Relaxed crystal structures

BaMgSi (Pnma), relaxed in r2SCAN:
{"group": "Pnma", "cell": {"a": 8.226, "b": 4.787, "c": 8.504}, "sites": [["Ba", "4c", 0.0124, 0.25, 0.68], ["Mg", "4c", 0.1413, 0.25, 0.0672], ["Si", "4c", 0.2989, 0.25, 0.3929]]}

BaMgSi (P-62m), relaxed in r2SCAN:
{"group": "P-62m", "cell": {"a": 7.747, "c": 4.963}, "sites": [["Ba", "3g", 0.576, 0, 0.5], ["Mg", "3f", 0.2539, 0, 0], ["Si", "2c", "1/3", "2/3", 0], ["Si", "1b", 0, 0, 0.5]]}

BaMgSi (P21/m), relaxed in r2SCAN:
{"group": "P2_1/m", "cell": {"a": 12.414, "b": 4.698, "c": 8.9, "beta": 99.15}, "sites": [["Ba", "2e", 0.8521, 0.25, 0.4112], ["Ba", "2e", 0.1822, 0.25, 0.2371], ["Ba", "2e", 0.5084, 0.25, 0.1825], ["Mg", "2e", 0.9166, 0.25, 0.0403], ["Mg", "2e", 0.2575, 0.25, 0.8764], ["Mg", "2e", 0.5885, 0.25, 0.5748], ["Si", "2e", 0.6923, 0.25, 0.9458], ["Si", "2e", 0.0305, 0.25, 0.7872], ["Si", "2e", 0.36, 0.25, 0.5722]]}

BaMgSi (Cmc21), relaxed in r2SCAN:
{"group": "Cmc2_1", "cell": {"a": 4.823, "b": 25.268, "c": 8.435}, "sites": [["Ba", "4a", 0, 0.5239, 0.99], ["Ba", "4a", 0, 0.1564, 0.0109], ["Ba", "4a", 0, 0.1775, 0.4987], ["Mg", "4a", 0, 0.0555, 0.6566], ["Mg", "4a", 0, 0.6035, 0.3508], ["Mg", "4a", 0, 0.7213, 0.7558], ["Si", "4a", 0, 0.049, 0.2969], ["Si", "4a", 0, 0.6131, 0.6969], ["Si", "4a", 0, 0.7179, 0.2235]]}

BaMgSi (P213), relaxed in r2SCAN:
{"group": "P2_13", "cell": {"a": 7.236}, "sites": [["Ba", "4a", 0.3358, 0.3358, 0.3358], ["Mg", "4a", 0.6485, 0.6485, 0.6485], ["Si", "4a", 0.0605, 0.0605, 0.0605]]}

BaMgSi (I41md), relaxed in r2SCAN:
{"group": "I4_1md", "cell": {"a": 4.77, "c": 16.076}, "sites": [["Ba", "4a", 0, 0, 0], ["Mg", "4a", 0, 0, 0.5837], ["Si", "4a", 0, 0, 0.4155]]}
